Relaxed point defects in Y3ZrO6 (R-3)

Each is one defect in a periodic cell, named by the atoms that it adds and removes. Nearby atoms may have rearranged, and its site needn't be the most stable one. Unless it was free, the lattice is the bulk crystal's, which may come from another functional.

One O vacancy (O35Y18Zr6, charge +3, atomic moments summing to 1.8 μB), loosely relaxed in r2SCAN:
59
Lattice="4.7381 -8.2066 0 -4.7381 -8.2066 0 0 0 -11.1701" pbc="T T T"
O -1.129 -12.372 -10.375
O 1.814 -11.196 -10.381
O -0.688 -9.238 -10.369
Y 0.932 -7.639 -9.863
Y -2.382 -5.185 -9.865
Y 1.429 -3.577 -9.862
O 0.631 -1.514 -9.758
O 3.13 -7.971 -9.662
O -3.766 -6.914 -9.639
Zr 0.001 -10.931 -9.303
O -0.986 -6.766 -8.883
O 1.607 -5.663 -8.864
O -0.64 -3.981 -8.881
Y -0.915 -14.215 -8.754
Y 3.331 -10.06 -8.818
Y -2.426 -8.531 -8.809
O 1.128 -9.485 -8.256
O 0.695 -12.626 -8.227
O -1.82 -10.71 -8.233
Zr -0.01 -5.47 -7.535
O -0.753 -14.691 -6.576
O 3.632 -9.718 -6.608
O -2.878 -8.434 -6.602
O 0.618 -7.008 -6.252
O -1.63 -5.235 -6.242
O 1.015 -4.178 -6.235
Y 0.873 -13.147 -6.063
Y -2.347 -10.595 -6.067
Y 1.473 -9.111 -6.084
Zr 4.733 -8.196 -5.382
O -1.037 -12.225 -5.058
O -0.583 -9.43 -5.063
Y -1.378 -7.282 -5.109
Y 2.249 -5.789 -5.076
Y -0.851 -3.364 -5.088
O 1.621 -11.21 -5.048
O 2.758 -7.987 -4.584
O -3.51 -6.647 -4.587
O 0.764 -1.807 -4.538
Zr -0.015 -10.965 -3.711
O -1.153 -7.081 -2.907
O 1.999 -5.746 -2.862
O -0.764 -3.643 -2.884
O 0.596 -12.504 -2.412
O -1.634 -10.721 -2.41
O 1.01 -9.705 -2.383
Y 2.432 -7.928 -2.35
Y -3.27 -6.394 -2.358
Y 0.85 -2.091 -2.3
Zr 0.023 -5.479 -2.058
Y -1.425 -12.842 -1.358
Y 2.347 -11.281 -1.387
Y -0.89 -8.771 -1.384
O 3.711 -9.513 -1.205
O -3.089 -8.441 -1.211
O 0.69 -7.207 -0.858
O -1.807 -5.241 -0.857
O 1.133 -3.995 -0.859
Zr -0.046 -16.271 -0.002

One O vacancy (O35Y18Zr6, charge -1, atomic moments summing to 0.6 μB), loosely relaxed in r2SCAN:
59
Lattice="4.7381 -8.2066 0 -4.7381 -8.2066 0 0 0 -11.1701" pbc="T T T"
O -1.249 -12.574 -10.265
O 2.047 -11.177 -10.268
O -0.837 -9.043 -10.262
O 3.064 -7.911 -10.035
O -3.676 -6.891 -10.021
O 0.566 -1.568 -9.985
Y 0.801 -7.494 -9.831
Y -2.172 -5.148 -9.824
Y 1.344 -3.754 -9.822
Zr -0.019 -10.941 -9.576
Y -0.817 -14.386 -8.677
Y 3.327 -9.914 -8.748
Y -2.566 -8.507 -8.733
O 1.641 -5.746 -8.556
O -1.082 -6.767 -8.54
O -0.596 -3.897 -8.54
O 0.731 -12.67 -8.31
O -1.948 -10.709 -8.302
O 1.132 -9.413 -8.296
Zr -0.003 -5.474 -7.342
O 3.604 -9.871 -6.55
O -2.748 -8.537 -6.534
Y 0.929 -13.131 -6.144
Y -2.339 -10.66 -6.096
Y 1.498 -9.022 -6.134
O -1.594 -5.262 -5.973
O 1.002 -4.209 -5.991
Zr -0.035 -16.316 -5.912
O 0.589 -6.965 -5.949
O -0.566 -9.445 -5.154
O -0.986 -12.242 -5.145
O 1.634 -11.15 -5.131
Y -1.459 -7.377 -5.043
Y 2.344 -5.79 -5.024
Y -0.88 -3.285 -5.018
O 2.915 -7.945 -4.551
O -3.607 -6.716 -4.582
O 0.77 -1.808 -4.532
Zr 0.027 -10.945 -3.83
O -1.123 -6.983 -2.872
O 1.872 -5.689 -2.838
O -0.756 -3.753 -2.831
O 0.645 -12.483 -2.585
O -1.631 -10.721 -2.586
O 1.021 -9.62 -2.578
Y 2.413 -7.84 -2.386
Y -3.258 -6.371 -2.405
Y 0.864 -2.199 -2.389
Zr 0 -5.468 -1.555
O -0.558 -14.864 -1.415
O 3.688 -9.466 -1.406
O -3.115 -8.485 -1.401
Y -1.305 -12.673 -1.301
Y 2.167 -11.203 -1.306
Y -0.851 -8.945 -1.307
O 0.755 -7.375 -0.888
O -2.036 -5.193 -0.888
O 1.266 -3.86 -0.883
Zr -0.001 -16.401 -0.053

One O vacancy (O35Y18Zr6, charge -5, atomic moments summing to 0.8 μB), relaxed in r2SCAN:
59
Lattice="4.7381 -8.2066 0 -4.7381 -8.2066 0 0 0 -11.1701" pbc="T T T"
O -1.098 -12.305 -10.318
O 1.928 -11.198 -10.346
O -0.726 -9.166 -10.297
O 0.625 -1.588 -10.085
Y 0.919 -7.457 -9.98
O -3.623 -6.893 -9.969
Y -2.183 -5.162 -9.904
Y 1.403 -3.723 -9.922
O 3.109 -8.029 -9.843
Zr 0.027 -10.896 -9.024
Y -0.795 -14.344 -8.84
Y -2.639 -8.543 -8.813
Y 3.525 -9.909 -8.746
O -1.007 -6.778 -8.711
O -0.559 -3.918 -8.7
O 1.708 -5.706 -8.629
O 0.843 -12.812 -8.358
O -2.006 -10.699 -8.352
O 1.258 -9.318 -8.345
Zr 0.008 -5.488 -7.468
O -0.796 -14.528 -6.582
O 3.398 -9.891 -6.503
O -2.543 -8.374 -6.546
Y 0.826 -12.987 -6.154
Y -2.214 -10.605 -6.167
O 0.593 -7.055 -6.188
O -1.659 -5.16 -6.248
O 1.062 -4.198 -6.151
Y 1.318 -9.242 -6.144
Zr -4.674 -8.289 -5.961
Y -1.371 -7.205 -4.998
Y 2.262 -5.851 -5.044
Y -0.824 -3.392 -5.005
O -1.076 -12.275 -4.889
O 1.637 -11.268 -4.817
O -0.591 -9.39 -4.833
O 2.765 -8.019 -4.617
O -3.534 -6.626 -4.63
O 0.768 -1.764 -4.561
Zr -0.063 -10.99 -3.642
O -1.176 -7.151 -2.81
O 1.936 -5.745 -2.834
O -0.777 -3.6 -2.813
Y 2.329 -7.918 -2.431
Y -3.262 -6.325 -2.448
O 0.564 -12.493 -2.304
O -1.66 -10.729 -2.349
O 0.948 -9.765 -2.287
Y 0.836 -2.109 -2.347
Zr 0.076 -5.509 -1.575
O 3.656 -9.459 -1.407
O -3.184 -8.398 -1.413
Y -1.394 -12.972 -1.256
Y 2.319 -11.236 -1.343
Y -1.001 -8.848 -1.304
O 0.646 -7.478 -0.992
O 1.192 -3.809 -0.952
O -1.949 -5.21 -0.942
Zr 4.567 -7.919 -0.215

One interstitial Y atom (O36Y19Zr6, charge +3), relaxed in r2SCAN:
61
Lattice="4.7381 -8.2066 0 -4.7381 -8.2066 0 0 0 -11.1701" pbc="T T T"
Zr -4.603 -8.046 -11.119
O -1.156 -12.512 -10.3
O -0.807 -9.054 -10.244
O 1.956 -11.511 -10.087
Y -2.108 -5.367 -10.008
O -3.857 -9.641 -9.949
O 3.168 -7.71 -9.866
Y 0.958 -7.626 -9.812
Y 1.483 -3.588 -9.786
O -3.67 -6.845 -9.681
Zr -0.023 -10.894 -9.629
Y 3.444 -9.873 -9.477
O -0.913 -6.758 -8.768
O 1.622 -5.66 -8.772
O -0.563 -3.878 -8.794
Y -0.893 -14.149 -8.712
Y -2.359 -8.528 -8.728
O -1.863 -10.7 -8.269
O 1.263 -9.576 -8.315
O 0.514 -12.59 -7.984
Y 2.333 -11.535 -7.532
Zr 0.048 -5.437 -7.456
O 3.636 -9.722 -6.746
O -0.793 -14.827 -6.566
O -2.922 -8.48 -6.575
O -1.735 -5.208 -6.291
O 0.647 -6.976 -6.193
O 0.995 -4.141 -6.156
Y -2.324 -10.637 -6.101
Y 1.499 -8.977 -6.068
Y 0.696 -13.33 -5.828
Zr -0.044 -0.147 -5.571
O 1.624 -11.203 -5.286
O -0.563 -9.402 -5.172
O -1.095 -12.249 -5.029
Y -1.357 -7.257 -5.035
Y 2.152 -5.763 -4.931
Y -0.796 -3.506 -4.803
O 2.88 -8.004 -4.461
O -3.589 -6.866 -4.487
O 0.671 -1.792 -4.44
Zr 0.025 -10.892 -3.794
O -1.101 -7.131 -2.862
O 2.017 -5.753 -2.766
O -0.798 -3.563 -2.677
O 0.689 -12.486 -2.627
O 1.094 -9.644 -2.575
O -1.612 -10.706 -2.539
Y -3.231 -6.404 -2.362
Y 2.456 -7.89 -2.204
Y 0.899 -2.163 -2.18
Zr 0.024 -5.469 -2.101
O -0.503 -14.857 -1.371
Y -1.323 -12.713 -1.348
Y -0.775 -8.896 -1.288
O -3.061 -8.438 -1.327
Y 2.143 -11.248 -1.247
O 3.655 -9.508 -0.939
O -1.877 -5.27 -0.942
O 0.75 -7.242 -0.809
O 1.226 -3.96 -0.825

One interstitial Y atom (O36Y19Zr6, charge +1), loosely relaxed in r2SCAN:
61
Lattice="4.7381 -8.2066 0 -4.7381 -8.2066 0 0 0 -11.1701" pbc="T T T"
O -1.183 -12.606 -10.299
O -0.753 -9.043 -10.246
O 0.806 -1.52 -10.154
O 1.987 -11.393 -10.095
O 3.118 -7.803 -10.09
O -3.593 -6.843 -9.988
Y -1.981 -5.32 -10.005
Y 0.883 -7.496 -9.837
Y 1.403 -3.738 -9.827
Zr -0.056 -10.945 -9.646
Y 3.649 -9.677 -8.895
Y -0.807 -14.336 -8.69
Y -2.496 -8.538 -8.736
O 1.689 -5.74 -8.552
O -0.497 -3.747 -8.582
O -1.004 -6.795 -8.544
O -1.926 -10.713 -8.303
O 1.311 -9.502 -8.258
O 0.472 -12.682 -8.015
Y 2.242 -11.616 -7.492
Zr -0.006 -5.435 -7.367
O 3.538 -9.904 -6.569
O -0.893 -14.687 -6.464
O -2.745 -8.506 -6.522
Y -2.34 -10.688 -6.11
Y 1.427 -8.965 -6.064
O -1.725 -5.177 -6.06
O 0.585 -6.939 -5.977
O 0.931 -4.196 -5.918
Zr -0.013 -0.098 -5.866
Y 0.7 -13.282 -5.787
O 1.565 -11.174 -5.27
O -0.586 -9.43 -5.16
Y -1.448 -7.35 -5.076
O -1.104 -12.229 -5.011
Y 2.257 -5.803 -4.97
Y -0.861 -3.31 -4.852
O 2.849 -8.03 -4.548
O -3.616 -6.867 -4.535
O 0.711 -1.766 -4.529
Zr 0.024 -10.886 -3.795
O -1.045 -6.949 -2.918
O 1.916 -5.715 -2.815
O -0.707 -3.716 -2.77
O 0.707 -12.471 -2.654
O -1.603 -10.695 -2.567
O 1.088 -9.647 -2.571
Y 2.476 -7.875 -2.358
Y -3.189 -6.364 -2.425
Y 0.911 -2.172 -2.316
Zr 0.065 -5.488 -1.591
O -0.486 -14.847 -1.473
O -3.041 -8.428 -1.44
Y -1.269 -12.693 -1.343
O 3.73 -9.473 -1.311
Y -0.792 -8.922 -1.298
Y 2.184 -11.204 -1.242
O -1.975 -5.176 -0.973
O 0.826 -7.389 -0.895
O 1.313 -3.894 -0.891
Zr -4.63 -8.097 -0.084

One interstitial Y atom (O36Y19Zr6, charge +2, atomic moments summing to 0.6 μB), loosely relaxed in r2SCAN:
61
Lattice="4.7381 -8.2066 0 -4.7381 -8.2066 0 0 0 -11.1701" pbc="T T T"
Zr -4.594 -8.031 -11.098
O -1.16 -12.486 -10.338
O -0.821 -9.019 -10.267
O 1.919 -11.606 -10.082
Y -1.961 -5.405 -10.079
O -3.894 -9.642 -9.908
Y 0.943 -7.56 -9.886
O 3.177 -7.688 -9.846
Y 1.443 -3.619 -9.845
O -3.624 -6.822 -9.679
Zr -0.032 -10.874 -9.618
Y 3.386 -9.889 -9.602
O -0.569 -3.877 -8.757
Y -0.865 -14.127 -8.698
Y -2.377 -8.535 -8.704
O -0.905 -6.804 -8.652
O 1.661 -5.637 -8.694
O -1.868 -10.703 -8.297
O 1.285 -9.588 -8.314
O 0.434 -12.51 -7.92
Y 2.324 -11.542 -7.567
Zr 0.052 -5.442 -7.44
O -0.801 -14.82 -6.524
O 3.61 -9.824 -6.536
O -2.914 -8.493 -6.531
O -1.727 -5.187 -6.244
Y -2.337 -10.667 -6.124
Y 1.491 -8.97 -6.097
O 0.599 -6.957 -6.107
O 0.979 -4.189 -6.075
Y 0.689 -13.313 -5.829
Zr -0.053 -0.168 -5.367
O 1.593 -11.202 -5.287
O -0.569 -9.425 -5.211
Y -1.408 -7.331 -5.086
O -1.097 -12.25 -5.023
Y 2.203 -5.781 -4.955
Y -0.833 -3.43 -4.84
O 2.743 -7.957 -4.525
O -3.553 -6.816 -4.519
O 0.822 -1.921 -4.507
Zr 0.027 -10.887 -3.809
O -1.085 -7.085 -2.911
O 2.002 -5.74 -2.792
O -0.783 -3.573 -2.712
O 0.655 -12.491 -2.644
O -1.596 -10.654 -2.555
O 1.123 -9.667 -2.596
Y -3.257 -6.446 -2.386
Y 2.548 -7.919 -2.289
Y 0.873 -2.081 -2.255
Zr 0.041 -5.463 -1.868
Y -1.332 -12.705 -1.398
O -0.516 -14.828 -1.33
Y 2.147 -11.254 -1.274
Y -0.754 -8.88 -1.327
O -3.017 -8.423 -1.274
O -1.962 -5.258 -1.035
O 3.657 -9.541 -0.887
O 0.825 -7.305 -0.897
O 1.27 -3.889 -0.896

One interstitial Zr atom (O36Y18Zr7, charge +4), loosely relaxed in r2SCAN:
61
Lattice="4.7381 -8.2066 0 -4.7381 -8.2066 0 0 0 -11.1701" pbc="T T T"
Zr 0.033 -16.346 -11.09
O -1.114 -12.402 -10.475
O 1.695 -11.185 -10.391
O -0.773 -9.182 -10.403
Y 1.47 -3.632 -9.982
O 3.068 -7.885 -9.861
Y 0.842 -7.553 -9.905
Y -2.375 -5.096 -9.815
O -3.746 -6.851 -9.731
O 0.625 -1.409 -9.655
Zr -0.143 -10.922 -9.298
Y 3.02 -9.994 -9.039
O -0.971 -6.634 -8.908
O 1.597 -5.6 -8.931
O -0.664 -3.797 -8.86
Y -0.936 -14.188 -8.801
Y -2.29 -8.408 -8.822
O -1.949 -10.735 -8.317
O 0.983 -9.39 -8.32
O 0.616 -12.583 -8.232
Zr 0.686 -2.254 -7.553
Zr 0.019 -5.325 -7.524
O 3.519 -9.754 -6.802
O -0.723 -14.745 -6.689
O -2.791 -8.56 -6.641
O 0.679 -6.933 -6.331
O -1.649 -5.22 -6.298
O 1.067 -3.959 -6.2
Y 0.857 -13.17 -6.067
Y 1.488 -9.033 -6.116
Zr 0.019 -0.072 -5.631
Y -2.267 -10.506 -5.466
O 1.658 -11.206 -5.082
Y -1.294 -7.155 -5.075
Y 2.221 -5.769 -5.054
O -0.935 -12.314 -4.944
O -0.412 -9.277 -4.931
Y -0.887 -3.445 -4.926
O -3.537 -6.718 -4.571
O 2.836 -7.982 -4.539
O 0.582 -1.634 -4.304
Zr 0.136 -10.939 -3.725
O -1.208 -7.076 -2.856
O 2.001 -5.791 -2.852
O -0.834 -3.605 -2.769
O -1.65 -10.691 -2.552
O 0.641 -12.473 -2.382
Y -3.292 -6.378 -2.354
O 1.049 -9.695 -2.313
Y 2.458 -7.932 -2.325
Zr 0.008 -5.477 -2.16
Y 0.844 -2.145 -2.206
Y -1.423 -12.809 -1.482
Y -0.875 -8.774 -1.426
O -0.56 -14.913 -1.307
Y 2.308 -11.3 -1.331
O -3.116 -8.443 -1.218
O 3.723 -9.503 -1.103
O 0.737 -7.228 -0.908
O 1.155 -3.996 -0.949
O -1.88 -5.265 -0.817

One interstitial Zr atom (O36Y18Zr7, charge -2), loosely relaxed in r2SCAN:
61
Lattice="4.7381 -8.2066 0 -4.7381 -8.2066 0 0 0 -11.1701" pbc="T T T"
Zr -4.709 -8.217 -11.16
O -1.157 -12.798 -10.395
O 1.843 -11.226 -10.376
O -0.768 -8.903 -10.309
O 3.061 -7.89 -9.964
Y 1.42 -3.813 -9.973
O -3.64 -6.931 -9.933
Y 0.779 -7.382 -9.844
Y -2.179 -5.153 -9.849
O 0.592 -1.54 -9.827
Zr -0.208 -10.937 -9.732
Y 3.042 -9.957 -8.95
Y -0.801 -14.308 -8.8
Y -2.357 -8.483 -8.755
O -0.667 -3.775 -8.727
O 1.686 -5.656 -8.564
O -1.92 -10.777 -8.537
O -1.056 -6.662 -8.486
O 0.769 -12.766 -8.303
O 1.013 -9.293 -8.326
Zr 0.753 -2.303 -7.538
Zr 0.039 -5.214 -7.347
O 3.434 -9.863 -6.659
O -0.766 -14.681 -6.628
O -2.61 -8.718 -6.497
Y 1.428 -8.993 -6.162
Y 0.915 -13.148 -6.149
O 0.663 -6.855 -6.064
O -1.563 -5.168 -5.971
O 1.096 -3.979 -5.845
Zr 0.043 -0.125 -5.825
O 1.605 -11.171 -5.288
Y -2.263 -10.537 -5.159
O -0.865 -12.341 -5.093
Y -1.349 -7.278 -5.107
Y 2.39 -5.795 -5.073
O -0.387 -9.276 -4.969
Y -0.957 -3.217 -4.971
O -3.53 -6.754 -4.667
O 2.842 -7.996 -4.582
O 0.484 -1.545 -4.244
Zr 0.225 -10.974 -3.788
O -1.141 -6.983 -2.927
O 1.885 -5.753 -2.919
O -1.731 -10.722 -2.821
O -0.817 -3.766 -2.799
O 0.597 -12.617 -2.548
O 1.031 -9.592 -2.455
Y 2.418 -7.874 -2.38
Y -3.29 -6.457 -2.447
Y 0.816 -2.234 -2.208
Zr -0.056 -5.558 -1.579
O -0.57 -14.954 -1.397
Y -1.338 -12.68 -1.418
Y 2.168 -11.294 -1.401
Y -0.86 -9.029 -1.338
O -3.125 -8.483 -1.349
O 3.677 -9.539 -1.235
O 1.213 -4.014 -0.981
O 0.782 -7.363 -0.903
O -2.079 -5.298 -0.91

One interstitial Zr atom (O36Y18Zr7, charge -4), loosely relaxed in r2SCAN:
61
Lattice="4.7381 -8.2066 0 -4.7381 -8.2066 0 0 0 -11.1701" pbc="T T T"
O -1.164 -12.416 -10.434
O -0.861 -9.12 -10.369
O 1.739 -11.262 -10.241
O 0.56 -1.522 -10.169
O -3.645 -6.82 -10.078
O 3.084 -7.832 -10.039
Y 1.342 -3.729 -9.931
Y 0.768 -7.411 -9.796
Y -2.015 -5.147 -9.829
Zr -0.176 -10.82 -9.323
Y 3.196 -9.862 -8.946
Y -0.787 -14.269 -8.721
O 1.662 -5.646 -8.675
Y -2.64 -8.355 -8.613
O -1.007 -6.715 -8.566
O -0.63 -3.703 -8.577
O -2.246 -10.692 -8.402
O 1.103 -9.224 -8.354
O -0.035 -12.264 -7.826
Zr 0.099 -5.257 -7.22
Zr 0.645 -2.433 -7.029
O 3.403 -9.814 -6.657
O 3.7 -6.521 -6.6
O -2.563 -9.029 -6.366
Y -1.265 -10.961 -6.249
O 1.721 -4.171 -6.22
Y 1.489 -8.955 -6.068
Y 0.924 -13.366 -5.998
Zr -4.68 -8.243 -5.865
O 0.587 -6.903 -5.929
O -1.585 -5.289 -5.906
O 1.168 -11.157 -5.708
Y -1.467 -7.462 -5.099
Y 2.369 -5.824 -4.957
Y -1.425 -3.303 -4.812
O -0.362 -9.376 -4.735
O 0.405 -1.914 -4.662
O -0.787 -12.526 -4.606
O 2.894 -7.957 -4.498
O -3.602 -6.988 -4.501
Zr 0.391 -11.043 -3.639
O -1.123 -6.968 -2.888
O 1.797 -5.78 -2.801
O -0.597 -3.823 -2.788
Y -3.302 -6.201 -2.484
Y 0.907 -2.174 -2.544
O -1.612 -10.693 -2.428
Y 2.349 -8.014 -2.393
O 0.556 -12.404 -1.978
O 0.946 -9.7 -1.979
Zr 0.02 -5.474 -1.561
O -0.648 -14.914 -1.529
O -3.166 -8.388 -1.547
Y -1.462 -12.785 -1.447
Y 2.427 -11.288 -1.395
O 3.768 -9.49 -1.444
Y -0.953 -8.779 -1.434
O -1.967 -5.291 -0.877
O 1.23 -3.82 -0.941
O 0.731 -7.319 -0.833
Zr -4.689 -8.139 -0.117

One interstitial Zr atom (O36Y18Zr7, charge +5, atomic moments summing to 0.6 μB), loosely relaxed in r2SCAN:
61
Lattice="4.7381 -8.2066 0 -4.7381 -8.2066 0 0 0 -11.1701" pbc="T T T"
Zr 0.024 -16.35 -11.109
O -1.114 -12.407 -10.476
O 1.697 -11.19 -10.4
O -0.775 -9.189 -10.406
Y 1.469 -3.644 -9.977
O 3.063 -7.883 -9.88
Y 0.833 -7.555 -9.878
O -3.747 -6.857 -9.759
Y -2.371 -5.1 -9.808
O 0.616 -1.418 -9.667
Zr -0.14 -10.925 -9.302
Y 3.024 -9.995 -9.047
O -0.978 -6.637 -8.854
O 1.6 -5.606 -8.892
Y -0.929 -14.191 -8.81
Y -2.297 -8.416 -8.838
O -0.67 -3.806 -8.844
O -1.952 -10.746 -8.314
O 0.982 -9.378 -8.325
O 0.637 -12.589 -8.241
Zr 0.679 -2.272 -7.555
Zr 0.021 -5.317 -7.504
O 3.516 -9.718 -6.817
O -0.721 -14.728 -6.676
O -2.784 -8.57 -6.629
O 0.663 -6.908 -6.251
O -1.621 -5.205 -6.212
Y 0.876 -13.146 -6.075
Y 1.469 -9.021 -6.125
O 1.057 -3.965 -6.137
Zr 0.023 -0.075 -5.619
Y -2.259 -10.527 -5.459
O 1.657 -11.163 -5.093
Y -1.355 -7.226 -5.119
Y 2.317 -5.794 -5.109
Y -0.916 -3.377 -4.956
O -0.905 -12.314 -4.95
O -0.423 -9.29 -4.931
O -3.553 -6.721 -4.577
O 2.853 -7.983 -4.544
O 0.585 -1.636 -4.301
Zr 0.14 -10.935 -3.713
O -1.19 -7.042 -2.9
O 1.949 -5.772 -2.908
O -0.814 -3.652 -2.811
O -1.647 -10.695 -2.553
O 0.65 -12.472 -2.379
Y -3.296 -6.378 -2.366
O 1.048 -9.691 -2.305
Y 2.444 -7.922 -2.336
Y 0.848 -2.152 -2.208
Zr -0.001 -5.49 -2.066
Y -1.431 -12.812 -1.489
Y -0.88 -8.767 -1.427
O -0.58 -14.914 -1.334
Y 2.322 -11.301 -1.334
O -3.115 -8.435 -1.243
O 3.725 -9.508 -1.138
O 0.719 -7.197 -0.89
O 1.142 -4.012 -0.94
O -1.837 -5.271 -0.813

One interstitial Zr atom (O36Y18Zr7, charge -3, atomic moments summing to 0.7 μB), loosely relaxed in r2SCAN:
61
Lattice="4.7381 -8.2066 0 -4.7381 -8.2066 0 0 0 -11.1701" pbc="T T T"
Zr -4.698 -8.225 -11.155
O -1.152 -12.788 -10.409
O 1.823 -11.205 -10.409
O -0.842 -8.902 -10.311
O 3.055 -7.889 -9.993
O -3.631 -6.897 -10.037
Y 1.403 -3.88 -9.932
Y 0.75 -7.397 -9.829
Y -2.185 -5.143 -9.833
O 0.549 -1.522 -9.8
Zr -0.231 -10.918 -9.668
Y 3.037 -9.937 -8.986
Y -0.778 -14.335 -8.771
O -0.699 -3.772 -8.774
Y -2.448 -8.381 -8.661
O -1.948 -10.793 -8.557
O 1.684 -5.708 -8.591
O -1.035 -6.641 -8.509
O 0.981 -9.313 -8.354
O 0.701 -12.662 -8.341
Zr 0.746 -2.385 -7.542
Zr 0.048 -5.179 -7.319
O 3.436 -9.733 -6.759
O -0.942 -14.669 -6.599
O -2.569 -8.914 -6.474
Y 0.927 -13.227 -6.219
Y 1.431 -8.948 -6.184
O 0.641 -6.851 -6.031
Zr -4.613 -8.24 -5.916
O -1.558 -5.143 -5.917
O 1.155 -4.007 -5.789
O 1.596 -11.145 -5.377
Y -1.402 -7.271 -5.152
Y -2.243 -10.59 -5.113
Y -0.941 -3.119 -5.061
O -0.814 -12.384 -5.014
Y 2.376 -5.814 -5.037
O -0.367 -9.275 -4.927
O -3.57 -6.753 -4.595
O 2.823 -8.026 -4.542
O 0.559 -1.529 -4.256
Zr 0.303 -10.99 -3.819
O -1.138 -6.996 -2.93
O 1.876 -5.758 -2.853
O -1.708 -10.737 -2.799
O -0.767 -3.775 -2.82
O 0.633 -12.594 -2.484
O 1.027 -9.642 -2.382
Y 2.417 -7.901 -2.373
Y -3.267 -6.462 -2.42
Y 0.803 -2.226 -2.249
Zr -0.022 -5.544 -1.593
O -0.57 -14.966 -1.424
Y -1.335 -12.719 -1.416
Y 2.229 -11.311 -1.416
O -3.111 -8.51 -1.361
O 3.689 -9.537 -1.276
Y -0.873 -9.002 -1.329
O 1.25 -3.955 -0.959
O 0.758 -7.386 -0.908
O -2.035 -5.287 -0.9

One interstitial Zr atom (O36Y18Zr7, charge -5, atomic moments summing to 0.6 μB), loosely relaxed in r2SCAN:
61
Lattice="4.7381 -8.2066 0 -4.7381 -8.2066 0 0 0 -11.1701" pbc="T T T"
O -1.203 -12.445 -10.419
O -0.89 -9.073 -10.318
O 1.838 -11.228 -10.228
O 0.603 -1.485 -10.195
O 3.133 -7.766 -10.102
O -3.646 -6.786 -10.027
Y 1.353 -3.721 -9.937
Y 0.778 -7.38 -9.81
Y -2.012 -5.121 -9.838
Zr -0.127 -10.724 -9.218
Y 3.285 -9.836 -8.994
Y -0.828 -14.215 -8.755
O 1.665 -5.651 -8.676
Y -2.562 -8.436 -8.596
O -1.042 -6.678 -8.57
O -0.603 -3.7 -8.592
O 1.3 -9.121 -8.498
O -2.312 -10.748 -8.383
O 0.052 -12.34 -7.874
Zr 0.087 -5.236 -7.202
Zr 0.615 -2.458 -6.987
O 3.354 -9.837 -6.662
O -0.976 -14.691 -6.608
Y -1.259 -10.933 -6.283
O -2.602 -9.019 -6.325
Y 1.396 -9.008 -6.196
O 1.713 -4.193 -6.175
Y 0.897 -13.38 -5.954
O 0.581 -6.908 -5.929
O -1.628 -5.346 -5.946
Zr -0.016 -0.089 -5.821
O 1.146 -11.182 -5.709
Y -1.455 -7.486 -5.078
Y 2.374 -5.85 -4.962
Y -1.461 -3.343 -4.807
O -0.367 -9.385 -4.715
O -0.795 -12.551 -4.573
O 0.355 -1.913 -4.642
O 2.891 -7.97 -4.526
O -3.612 -7.014 -4.511
Zr 0.382 -11.054 -3.625
O -1.121 -6.974 -2.883
O 1.786 -5.8 -2.806
O -0.605 -3.832 -2.785
Y -3.303 -6.154 -2.514
Y 0.891 -2.182 -2.534
O -1.629 -10.687 -2.406
Y 2.34 -8.07 -2.423
O 0.546 -12.391 -1.941
O 0.915 -9.711 -1.931
O -0.642 -14.914 -1.574
O -3.162 -8.384 -1.57
Zr 0.01 -5.483 -1.57
Y -1.472 -12.792 -1.435
Y 2.42 -11.285 -1.376
O 3.775 -9.483 -1.404
Y -0.962 -8.778 -1.401
O -1.977 -5.298 -0.878
O 1.22 -3.832 -0.949
O 0.737 -7.318 -0.836
Zr -4.65 -8.078 -0.138

One interstitial O atom (O37Y18Zr6, charge +2), loosely relaxed in r2SCAN:
61
Lattice="4.7381 -8.2066 0 -4.7381 -8.2066 0 0 0 -11.1701" pbc="T T T"
O -1.118 -12.489 -10.299
O 1.897 -11.166 -10.296
O -0.759 -9.215 -10.297
O 3.068 -7.981 -10.136
O -3.683 -6.896 -10.136
O 0.629 -1.59 -10.134
Y 0.85 -7.684 -9.794
Y -2.32 -5.119 -9.793
Y 1.49 -3.658 -9.792
Zr 0.007 -10.959 -9.015
Y -0.818 -14.444 -8.784
Y 3.434 -9.931 -8.785
Y -2.599 -8.502 -8.785
O -1.06 -6.748 -8.755
O 1.633 -5.78 -8.754
O -0.551 -3.934 -8.756
O 0.787 -12.864 -8.333
O -2.029 -10.68 -8.332
O 1.262 -9.329 -8.33
O 0.006 -0.016 -7.958
Zr 0.006 -5.487 -7.44
O -0.784 -14.476 -6.531
O 3.45 -9.884 -6.53
O -2.645 -8.515 -6.531
Y 0.827 -12.951 -6.111
Y -2.135 -10.672 -6.108
Y 1.329 -9.248 -6.106
O 0.583 -7.034 -6.124
O -1.622 -5.211 -6.128
O 1.059 -4.214 -6.126
Zr 0.009 -0.016 -5.879
Y -1.464 -7.333 -5.102
Y 2.342 -5.838 -5.101
Y -0.857 -3.292 -5.099
O -1.034 -12.257 -4.793
O 1.656 -11.211 -4.786
O -0.597 -9.405 -4.796
O 2.907 -8 -4.588
O -3.622 -6.748 -4.587
O 0.734 -1.718 -4.588
Zr 0.007 -10.958 -3.594
O -1.126 -6.913 -2.928
O 1.811 -5.751 -2.924
O -0.666 -3.79 -2.923
Y 2.393 -7.928 -2.437
Y -3.302 -6.335 -2.436
Y 0.928 -2.197 -2.438
O 0.64 -12.454 -2.217
O -1.607 -10.76 -2.222
O 0.984 -9.662 -2.214
Zr 0.007 -5.487 -1.854
O -0.626 -14.935 -1.518
O 3.766 -9.517 -1.522
O -3.12 -8.423 -1.513
Y -1.425 -12.856 -1.288
Y 2.367 -11.25 -1.287
Y -0.922 -8.771 -1.286
O 0.675 -7.185 -0.799
O -1.797 -5.218 -0.797
O 1.142 -4.062 -0.794
Zr 0.006 -0.017 -0.136
